Relaxed crystal structures

NaNbO3 (Pm-3m), relaxed in PBE:
{"group": "Pm-3m", "cell": {"a": 3.976}, "sites": [["Na", "1a", 0, 0, 0], ["Nb", "1b", 0.5, 0.5, 0.5], ["O", "3c", 0, 0.5, 0.5]]}

NaW2O6 (P4/mmm), relaxed in PBE:
{"group": "P4/mmm", "cell": {"a": 3.863, "c": 7.73}, "sites": [["Na", "1a", 0, 0, 0], ["W", "2h", 0.5, 0.5, 0.2547], ["O", "1c", 0.5, 0.5, 0], ["O", "1d", 0.5, 0.5, 0.5], ["O", "4i", 0, 0.5, 0.2465]]}

NaMoO3 (Pm-3m), relaxed in PBE:
{"group": "Pm-3m", "cell": {"a": 3.895}, "sites": [["Na", "1a", 0, 0, 0], ["Mo", "1b", 0.5, 0.5, 0.5], ["O", "3c", 0, 0.5, 0.5]]}

NaMoReO6 (F-43m), relaxed in PBE:
{"group": "F-43m", "cell": {"a": 7.674}, "sites": [["Na", "4c", 0.25, 0.25, 0.25], ["Re", "4a", 0, 0, 0], ["Mo", "4b", 0.5, 0.5, 0.5], ["O", "24f", 0.2479, 0, 0]]}

NaVReO6 (F-43m), relaxed in PBE:
{"group": "F-43m", "cell": {"a": 7.53}, "sites": [["Na", "4c", 0.25, 0.25, 0.25], ["Re", "4a", 0, 0, 0], ["V", "4b", 0.5, 0.5, 0.5], ["O", "24f", 0.2503, 0, 0]]}

Na2Mo5O4N5 (P4/mmm), relaxed in PBE:
{"group": "P4/mmm", "cell": {"a": 4.014, "c": 12.014}, "sites": [["Na", "2g", 0, 0, 0.3315], ["Mo", "2f", 0, 0.5, 0], ["Mo", "2h", 0.5, 0.5, 0.1772], ["Mo", "1d", 0.5, 0.5, 0.5], ["N", "1a", 0, 0, 0], ["N", "4i", 0, 0.5, 0.1718], ["O", "2h", 0.5, 0.5, 0.3423], ["O", "2e", 0, 0.5, 0.5]]}

NaWMoO6 (F-43m), relaxed in PBE:
{"group": "F-43m", "cell": {"a": 7.717}, "sites": [["Na", "4c", 0.25, 0.25, 0.25], ["W", "4a", 0, 0, 0], ["Mo", "4b", 0.5, 0.5, 0.5], ["O", "24f", 0.2497, 0, 0]]}

NaMoReO6 (P4/nmm), relaxed in PBE:
{"group": "P4/nmm", "origin": 1, "cell": {"a": 5.423, "c": 7.677}, "sites": [["Na", "2c", 0, 0.5, 0.2625], ["Re", "2a", 0, 0, 0], ["Mo", "2b", 0, 0, 0.5], ["O", "4d", 0.25, 0.25, 0], ["O", "4e", 0.25, 0.25, 0.5], ["O", "4f", 0, 0, 0.2473]]}
